Relaxed structures: amorphous Ge23Se50Te27

A learned potential made each cell by melting and quenching, and DFT then relaxed it at 0 K.

A cell of the glass, with its volume free (Ge23Se50Te27), relaxed in r2SCAN+rVV10:
100
Lattice="14.7602 0 0 0 14.7602 0 0 0 14.7602" pbc="T T T"
Te 7.074 0.002 0.112
Te 2.209 4.889 0.067
Ge 11.485 8.438 0.28
Te 2.973 0.898 0.612
Ge 5.338 11.536 0.569
Se 11.109 0.364 0.702
Se 12.659 6.372 0.683
Te 9.041 8.63 0.919
Se 6.072 5.893 1.016
Te 12.906 10.292 1.532
Se 8.5 2.832 1.844
Ge 3.843 5.709 1.882
Se 3.444 11.978 1.956
Te 5.346 1.108 2.051
Te 10.331 11.304 2.182
Se 7.004 11.654 2.295
Te 1.064 8.487 2.506
Te 0.033 13.191 2.742
Te 1.293 0.907 2.791
Se 3.495 7.889 2.832
Se 12.276 2.58 3.083
Se 3.747 3.922 3.451
Ge 10.028 3.185 3.613
Ge 5.078 12.043 3.662
Te 11.184 13.549 3.673
Se 10.221 5.56 3.936
Te 8.528 14.47 3.877
Se 6.387 6.602 4.345
Se 1.257 11.938 4.599
Te 8.933 9.071 4.696
Se 14.553 4.865 4.787
Te 5.31 14.277 5.038
Se 4.67 10.23 5.102
Ge 4.947 4.968 5.218
Se 13.843 0.752 5.333
Se 9.221 1.711 5.347
Ge 13.096 3.033 5.312
Se 8.389 11.358 5.67
Se 0.728 8.311 5.995
Ge 10.556 5.599 6.266
Ge 7.477 7.586 6.264
Ge 14.181 6.397 6.546
Se 12.8 11.245 6.497
Se 5.924 3.27 6.572
Ge 0.123 12.38 6.631
Se 3.294 5.795 6.703
Se 12.007 7.434 6.715
Ge 6.25 10.966 6.676
Te 11.482 3.414 7.281
Se 0.027 14.651 7.384
Se 8.571 5.871 7.512
Se 5.698 13.115 7.465
Se 2.495 2.09 7.784
Ge 4.039 3.889 7.885
Se 10.787 14.276 7.936
Se 1.694 11.406 8.129
Te 6.282 8.857 8.204
Ge 1.048 9.125 8.218
Ge 11.624 12.076 8.402
Se 0.171 5.292 8.494
Te 9.922 10.2 8.975
Se 2.728 7.967 9.386
Se 8.685 1.431 9.53
Se 13.83 9.043 9.528
Te 11.173 6.311 9.896
Ge 2.933 1.365 10.002
Se 4.415 4.8 10.035
Ge 13.763 6.704 9.979
Ge 11.738 14.717 10.095
Se 13.25 1.807 10.218
Se 8.082 3.57 10.194
Se 5.258 0.936 10.288
Se 12.825 12.618 10.412
Se 1.692 14.123 10.374
Te 8.412 11.874 10.544
Te 5.155 10.799 10.83
Ge 5.842 3.145 10.937
Te 2.685 9.639 11.363
Se 9.851 0.524 11.473
Ge 0.322 0.973 11.486
Se 1.825 2.827 11.526
Se 11.235 4.811 11.994
Se 14.747 6.141 12.066
Se 6.911 7.03 12.091
Se 11.766 8.598 12.671
Ge 6.429 9.343 12.662
Ge 12.623 6.431 13.085
Te 8.705 10.566 13.066
Se 3.241 6.512 13.171
Se 5.718 3.382 13.283
Ge 5.47 5.742 13.487
Se 5.557 13.203 13.611
Te 11.086 13.391 13.605
Se 14.706 0.371 13.771
Te 13.915 12.704 13.79
Se 1.777 11.38 14.065
Te 11.876 2.525 14.349
Te 9.495 3.977 14.556
Te 0.756 9.138 14.59
Se 5.053 9.304 14.593

A cell of the glass, with its volume free (Ge23Se50Te27), relaxed in r2SCAN+rVV10:
100
Lattice="14.8128 0 0 0 14.8128 0 0 0 14.8128" pbc="T T T"
Ge 14.504 0.31 0.003
Se 5.043 0.567 0.022
Te 12.368 7.049 0.405
Te 10.095 8.577 0.701
Te 1.471 8.838 0.852
Ge 14.196 12.163 0.882
Ge 5.046 5.517 1.057
Te 13.504 2.428 1.191
Se 2.731 5.267 1.227
Se 8.593 4.136 1.364
Se 0.898 13.846 1.614
Se 5.627 7.725 1.839
Se 4.177 11.724 1.791
Ge 5.08 13.963 1.941
Te 3.173 2.678 2.296
Te 6.265 3.608 2.378
Te 14.235 7.618 2.366
Se 7.338 14.222 2.633
Te 12.944 10.844 2.772
Se 8.116 10.82 3.138
Te 12.119 5.045 3.312
Se 3.647 0.18 3.539
Se 8.549 7.028 3.569
Te 0.824 2.694 3.765
Ge 4.499 7.57 3.889
Se 2.271 8.453 3.989
Se 12.163 12.76 4.307
Ge 7.299 12.668 4.434
Te 10.44 1.712 4.535
Ge 7.854 9.037 4.681
Ge 10.072 5.668 4.836
Se 4.023 5.49 4.998
Te 12.689 3.122 5.258
Se 5.614 8.945 5.436
Se 5.149 12.318 5.404
Te 5.059 1.666 5.563
Se 14.743 10.163 5.639
Te 8.76 3.554 5.716
Ge 2.264 6.9 5.84
Te 11.289 9.045 5.827
Ge 13.699 12.322 6.081
Se 8.681 13.79 6.078
Te 1.927 3.119 6.386
Se 0.433 14.011 6.486
Te 0.297 5.348 6.645
Se 8.987 9.727 6.637
Se 11.152 6.674 6.733
Ge 5.249 14.215 6.879
Ge 2.3 12.487 6.991
Se 2.798 8.394 7.702
Ge 0.671 9.436 7.808
Se 5.951 2.672 7.946
Se 12.167 12.087 7.909
Se 7.33 13.803 8
Te 11.621 1.599 8.266
Se 3.452 14.185 8.381
Te 4.707 4.823 8.493
Te 8.485 6.152 8.613
Se 6.166 9.345 8.605
Se 13.703 8.125 8.731
Se 1.227 11.301 9.208
Se 11.878 3.925 9.298
Ge 13.765 12.019 9.637
Ge 8.094 8.528 9.679
Se 9.898 10.099 9.79
Te 0.908 5.668 9.999
Se 6.539 5.479 10.158
Te 5.199 10.947 10.328
Se 8.611 2.37 10.358
Ge 11.978 0.259 10.502
Se 14.166 14.11 10.6
Te 2.973 4.031 10.775
Se 10.128 13.569 10.921
Ge 13.576 8.494 11.099
Ge 10.616 3.279 11.227
Se 6.327 14.697 11.176
Te 3.486 9.126 11.465
Se 11.632 7.242 11.632
Se 13.13 10.797 11.566
Ge 8.597 0.449 11.694
Ge 10.073 9.065 11.911
Se 7.913 8.121 12.039
Se 12.112 1.769 12.286
Te 0.685 7.228 12.406
Se 0.906 0.93 12.842
Se 3.605 12.538 12.77
Se 9.93 4.731 12.971
Se 6.107 3.444 13.19
Ge 5.617 13.751 13.217
Se 5.88 5.722 13.636
Te 1.855 3.147 13.719
Se 4.467 8.862 13.82
Se 10.599 10.397 13.808
Se 8.904 0.902 14.009
Ge 8.35 3.228 14.006
Se 6.988 11.989 14.002
Te 14.228 4.387 14.108
Se 0.227 10.466 14.198
Se 12.801 13.53 14.309
Ge 4.765 11.173 14.367

A cell of the glass, with its volume free (Ge23Se50Te27), relaxed in r2SCAN+rVV10:
100
Lattice="14.7035 0 0 0 14.7035 0 0 0 14.7035" pbc="T T T"
Te 2.065 0.657 0.061
Se 12.603 13.937 0.061
Te 4.727 10.094 0.272
Se 11.842 7.066 0.492
Ge 12.705 11.626 0.548
Te 7.755 8.486 0.58
Ge 9.543 6.569 0.714
Se 10.525 10.7 0.765
Se 3.898 7.808 1.132
Se 5.765 4.776 1.447
Te 2.319 11.056 1.381
Se 0.208 7.936 1.481
Ge 8.027 4.103 1.726
Ge 0.177 5.577 1.946
Ge 6.031 7.098 2.013
Ge 6.237 1.041 2.176
Se 6.337 13.377 2.26
Se 13.958 11.51 2.554
Se 8.375 1.98 2.704
Te 2.425 4.771 3.005
Se 9.18 5.77 2.964
Se 12.971 4.775 3.134
Ge 13.956 9.188 3.277
Se 4.459 1.932 3.535
Te 12.276 0.59 3.672
Se 11.741 8.48 3.817
Te 0.213 1.239 3.925
Se 9.698 12.526 4.021
Te 3.219 8.459 4.406
Ge 7.423 13.071 4.363
Te 5.932 7.347 4.597
Ge 14.276 3.645 4.81
Se 3.403 13.185 4.758
Se 0.592 9.46 5.136
Se 6.635 10.964 5.074
Ge 4.665 0.425 5.36
Se 1.294 5.162 5.361
Se 8.151 4.198 5.741
Se 6.986 0.147 5.853
Te 10.423 5.372 5.978
Ge 11.761 9.277 6.048
Se 11.494 0.439 6.113
Ge 4.658 11.698 6.112
Se 12.643 11.487 6.232
Ge 10.721 12.898 6.177
Te 4.473 4.764 6.647
Se 9.494 9.182 6.682
Se 3.476 9.722 6.667
Se 12.964 3.325 6.783
Se 3.656 1.363 7.293
Se 13.06 7.707 7.391
Te 1.027 12.808 7.36
Se 14.52 1.696 7.627
Ge 6.887 4.681 7.748
Te 5.963 8.382 7.752
Se 9.086 12.617 7.948
Te 3.323 6.624 8.334
Se 5.086 12.54 8.284
Ge 3.15 13.942 8.347
Se 10.405 5.168 8.523
Se 7.215 2.703 9.032
Te 0.856 5.574 8.999
Se 7.532 6.638 9.014
Ge 11.377 7.282 9.059
Se 10.717 1.172 9.217
Te 9.973 9.469 9.191
Te 14.638 11.975 9.748
Te 0.618 9.306 9.783
Ge 0.138 2.387 9.891
Ge 9.696 13.859 9.899
Se 2.084 3.669 10.396
Te 6.226 9.665 10.421
Se 12.994 3.77 10.557
Se 2.629 14.302 10.613
Se 7.509 14.255 10.785
Ge 12.116 1.635 11.091
Se 14.2 0.495 11.238
Te 4.22 1.638 11.18
Te 7.829 3.66 11.295
Se 11.092 12.67 11.436
Te 11.907 6.678 11.543
Te 5.759 6.965 11.5
Te 2.779 9.759 11.537
Se 5.507 4.204 12.141
Se 10.126 8.453 12.193
Te 3.059 7.231 12.414
Se 7.629 10.589 12.611
Ge 7.362 12.935 12.76
Se 10.763 1.705 13.006
Se 5.049 12.953 13.34
Ge 10.713 14.062 13.339
Se 13.517 10.243 13.455
Ge 4.346 0.539 13.563
Ge 11.506 9.126 14.018
Te 1.504 12.638 14.056
Se 9.111 4.48 14.326
Se 0.346 4.748 14.386
Se 6.025 1.833 14.641
Se 8.719 13.725 14.555
Te 2.707 3.881 14.666

A cell of the glass, with its volume free (Ge23Se50Te27), relaxed in r2SCAN+rVV10:
100
Lattice="14.8471 0 0 0 14.8471 0 0 0 14.8471" pbc="T T T"
Se 9.608 2.798 0.137
Te 14.382 12.902 0.216
Se 9.416 10.014 0.785
Ge 0.68 10.679 0.791
Se 2.09 0.648 0.886
Ge 2.521 2.984 0.882
Se 8.989 6.263 0.926
Se 3.023 10.935 1.226
Se 12.441 8.035 1.391
Se 4.703 3.539 1.643
Te 9.235 14.009 1.724
Se 0.644 3.942 1.962
Ge 10.173 8.065 1.964
Ge 9.694 4.251 2.083
Te 1.053 6.447 2.185
Te 6.296 7.326 2.397
Te 5.594 14.472 2.449
Ge 9.593 11.559 2.581
Se 0.378 9.822 3.007
Ge 3.068 14.835 2.979
Se 11.731 4.332 3.119
Ge 12.888 9.561 3.187
Se 7.816 3.515 3.424
Se 13.62 1.041 3.514
Se 11.819 11.676 3.458
Se 1.666 13.016 3.651
Te 7.399 10.877 3.883
Se 4.672 8.597 4.018
Ge 6.782 5.504 4.166
Se 9.946 8.163 4.368
Se 4.419 4.698 4.611
Se 2.383 1.5 4.712
Se 1.129 6.54 4.725
Te 6.496 13.291 4.774
Ge 0.537 14.817 4.757
Se 11.814 0.741 4.945
Ge 3.431 6.927 5.146
Te 12.392 7.866 5.099
Te 10.748 4.796 5.666
Se 7.374 6.454 6.234
Ge 12.065 2.656 6.377
Te 14.579 3.287 6.601
Te 0.773 10.377 6.718
Se 14.431 14.234 6.852
Te 4.314 3.859 7.037
Te 3.514 9.79 6.971
Se 6.787 10.624 7.253
Se 3.467 13.667 7.327
Se 3.513 7.284 7.503
Ge 1.273 12.75 7.626
Se 7.786 2.66 7.718
Ge 6.69 4.737 7.733
Te 9.112 9.936 7.915
Te 10.172 12.527 8.03
Te 12.748 11.361 8.081
Se 10.327 5.47 8.288
Se 11.243 1.659 8.424
Te 6.978 14.037 8.501
Se 2.879 0.737 8.552
Te 12.26 8.718 8.593
Ge 9.664 3.379 9.008
Ge 14.42 3.334 9.187
Te 5.794 11.53 9.566
Se 6.574 5.985 9.755
Se 1.705 4.077 9.956
Se 13.108 5.196 9.984
Se 1.014 12.556 9.974
Te 13.706 1.102 10.41
Se 1.015 7.839 10.548
Se 5.041 2.813 10.597
Se 5.344 8.887 10.566
Ge 2.281 14.474 10.591
Se 7.858 0.148 10.663
Ge 0.283 5.625 11.121
Se 9.723 7.303 11.088
Se 7.843 11.478 11.072
Ge 6.884 4.198 11.3
Te 12.003 8.449 11.365
Te 9.317 3.317 11.587
Ge 5.81 0.838 11.653
Se 4.267 13.861 11.8
Se 0.874 0.95 11.958
Ge 6.877 9.577 12.137
Se 2.677 10.852 12.285
Ge 1.67 8.728 12.617
Te 11.194 13.932 12.684
Se 8.5 8.044 12.933
Te 12.789 11.747 13.061
Se 2.873 3.482 13.413
Se 6.402 5.226 13.397
Se 0.051 5.276 13.506
Te 12.383 5.473 13.716
Se 3.379 7.631 13.841
Se 6.341 1.366 13.915
Te 8.827 13.283 13.962
Se 14.674 9.03 14.093
Ge 3.893 9.947 14.115
Ge 5.122 3.398 14.154
Te 12.037 2.742 14.348
Se 6.185 10.307 14.34

A cell of the glass, with its volume free (Ge23Se50Te27), relaxed in r2SCAN+rVV10:
100
Lattice="14.9146 0 0 0 14.9146 0 0 0 14.9146" pbc="T T T"
Se 13.825 12.057 0.242
Se 7.037 3.22 0.262
Te 1.217 2.512 0.552
Ge 0.303 5.822 0.57
Te 7.907 7.182 0.568
Se 6.93 14.396 0.991
Ge 9.134 13.533 1.092
Se 5.492 6.751 1.301
Se 9.072 11.146 1.279
Se 9.968 2.603 1.507
Te 13.076 7.278 1.468
Te 14.792 14.054 1.566
Ge 6.085 4.535 1.981
Se 2.123 6.217 2.234
Te 1.297 10.23 2.195
Ge 2.371 3.894 2.49
Te 12.135 1.617 2.655
Ge 8.436 6.854 3.073
Te 3.699 14.04 3.103
Se 4.506 3.277 3.241
Se 10.176 13.919 3.216
Ge 6.271 14.243 3.288
Te 13.988 9.108 3.387
Se 7.808 4.646 3.636
Se 3.226 9.438 3.611
Ge 9.006 11.865 3.56
Se 14.065 4.756 3.912
Se 10.62 7.162 3.973
Se 0.153 13.211 3.97
Se 6.94 1.36 4.376
Se 7.232 8.449 4.402
Se 6.815 12.201 4.397
Te 1.081 3.219 4.694
Te 12.035 3.421 4.722
Te 13.994 0.401 5.124
Se 10.404 10.807 5.134
Ge 9.394 8.677 5.33
Te 1.731 6.786 5.647
Te 9.045 0.648 5.675
Te 3.035 14.783 5.749
Te 2.7 10.904 5.768
Te 11.972 14.102 6.652
Te 13.468 7.467 7.076
Ge 2.676 8.72 7.167
Te 2.38 4.683 7.344
Te 6.556 5.071 7.311
Se 12.378 5.26 7.338
Te 5.26 14.693 7.306
Te 9.593 5.645 7.498
Se 9.55 8.159 7.65
Se 5.012 8.51 7.652
Se 5.63 12.281 8.016
Ge 8.555 1.541 8.146
Se 10.323 11.89 8.417
Se 1.901 11.937 8.487
Te 0.625 14.626 8.563
Ge 12.143 0.832 8.754
Se 14.201 1.973 8.755
Se 10.589 2.663 8.768
Se 6.735 2.986 8.826
Se 1.094 9.13 8.984
Ge 5.228 6.6 9.055
Se 14.796 7.089 9.215
Te 12.493 10.974 9.381
Se 3.108 5.728 9.6
Ge 3.903 12.255 9.633
Te 7.848 14.765 10.062
Ge 9.962 13.314 10.296
Se 12.498 4.728 10.729
Se 11.936 14.535 10.807
Ge 1.638 0.085 10.949
Se 10.552 7.776 10.888
Se 4.633 10.486 11.057
Se 1.802 2.462 11.18
Se 3.812 14.079 11.18
Te 6.318 7.456 11.264
Ge 11.101 10.049 11.413
Se 0.638 10.888 11.698
Se 9.418 11.664 11.945
Se 5.732 1.976 11.984
Se 7.693 5.453 11.968
Te 14.287 6.224 12.327
Se 9.519 2.671 12.478
Ge 2.815 10.359 12.554
Ge 11.523 3.958 12.687
Ge 3.557 2.517 12.775
Ge 11.975 7.368 12.751
Se 0.162 14.574 12.809
Ge 6.152 4.036 13.137
Se 2.988 8.117 13.237
Se 3.905 4.804 13.357
Se 12.128 9.616 13.535
Ge 0.637 12.385 13.53
Se 12.805 2.321 13.851
Se 11.02 5.779 14.24
Se 10.439 14.201 14.15
Te 0.598 8.197 14.263
Ge 10.572 1.651 14.372
Se 2.826 11.95 14.358
Se 3.285 1.23 14.762

A cell of the glass, with its volume free (Ge23Se50Te27), relaxed in r2SCAN+rVV10:
100
Lattice="14.8201 0 0 0 14.8201 0 0 0 14.8201" pbc="T T T"
Ge 5.983 13.123 0.13
Se 14.813 7.62 0.34
Se 2.375 13.924 0.348
Se 12.166 4.749 0.644
Se 3.232 2.998 0.682
Ge 1.628 1.274 1.021
Te 5.764 9.454 0.994
Se 7.697 14.472 1.121
Te 10.852 12.197 1.33
Se 4.948 11.742 1.796
Te 12.661 14.199 1.866
Te 0.172 12.792 2.117
Se 4.787 2.331 2.349
Se 8.685 3.689 2.322
Ge 10.69 4.91 2.489
Se 3.875 5.991 2.524
Ge 14.74 8.291 2.623
Se 10.059 7.124 3.032
Se 0.978 1.051 3.304
Te 6.815 8.38 3.313
Se 12.988 9.811 3.26
Se 1.852 9.355 3.463
Ge 3.822 3.934 3.841
Se 13.865 6.35 3.823
Te 1.252 3.485 4.053
Ge 12.043 7.834 4.122
Te 8.251 12.39 4.136
Ge 3.245 7.554 4.176
Ge 8.661 3.04 4.621
Te 12.158 3.874 4.585
Te 4.147 13.456 4.581
Se 7.134 1.24 4.7
Te 11.667 12.934 4.931
Se 10.699 1.836 4.97
Se 5.035 8.88 5.046
Te 9.2 9.993 5.077
Te 14.425 13.179 5.404
Se 2.024 6.277 5.736
Se 5.143 4.308 5.829
Se 8.49 4.932 6.104
Te 3.357 0.742 6.174
Te 6.301 12.638 6.201
Ge 5.604 2.019 6.357
Ge 10.816 5.404 6.497
Se 11.494 7.701 6.461
Se 11.058 11.002 6.603
Se 2.322 9.644 7.55
Ge 2.629 7.323 7.792
Ge 13.849 14.007 7.822
Se 12.275 1.063 8.246
Te 8.906 1.8 8.494
Te 1.105 4.066 8.507
Se 6.011 9.076 8.538
Se 6.4 1.736 8.624
Te 4.076 12.844 8.614
Se 11.567 4.674 8.658
Te 4.953 6.744 8.866
Se 13.038 12.036 8.953
Te 9.933 13.988 8.978
Se 0.748 0.333 9.101
Se 3.54 3.712 9.107
Ge 4.032 10.284 9.085
Se 0.869 6.508 9.176
Te 7.858 12.215 9.242
Te 10.084 8.688 9.289
Ge 10.637 6.305 10.188
Ge 13.594 1.06 10.258
Se 8.468 5.469 10.864
Se 4.428 13.656 11.034
Ge 13.729 12.459 11.178
Se 1.281 12.639 11.244
Se 13.44 3.168 11.293
Se 3.74 9.56 11.311
Ge 3.34 3.417 11.496
Te 14.517 8.963 11.471
Ge 6.737 13.096 11.455
Te 9.259 9.426 11.788
Se 2.161 1.389 11.958
Se 12.838 14.486 12.008
Se 7.755 0.333 12.097
Se 12.038 6.371 12.118
Ge 1.705 10.484 12.074
Se 5.642 3.369 12.154
Ge 8.053 7.234 12.459
Te 9.531 3.171 12.642
Se 12.978 10.68 12.563
Ge 0.472 2.845 12.768
Te 1.815 5.079 12.77
Se 5.702 7.184 12.886
Se 6.762 11.57 13.31
Ge 10.615 5.271 13.726
Se 10.344 12.598 13.711
Ge 9.066 14.609 14.007
Se 4.463 14.669 13.999
Te 5.674 4.955 14.098
Se 10.658 1.507 14.337
Se 2.127 10.651 14.411
Se 9.053 6.838 14.592
Se 14.434 2.039 14.804
Te 2.429 8.177 14.754
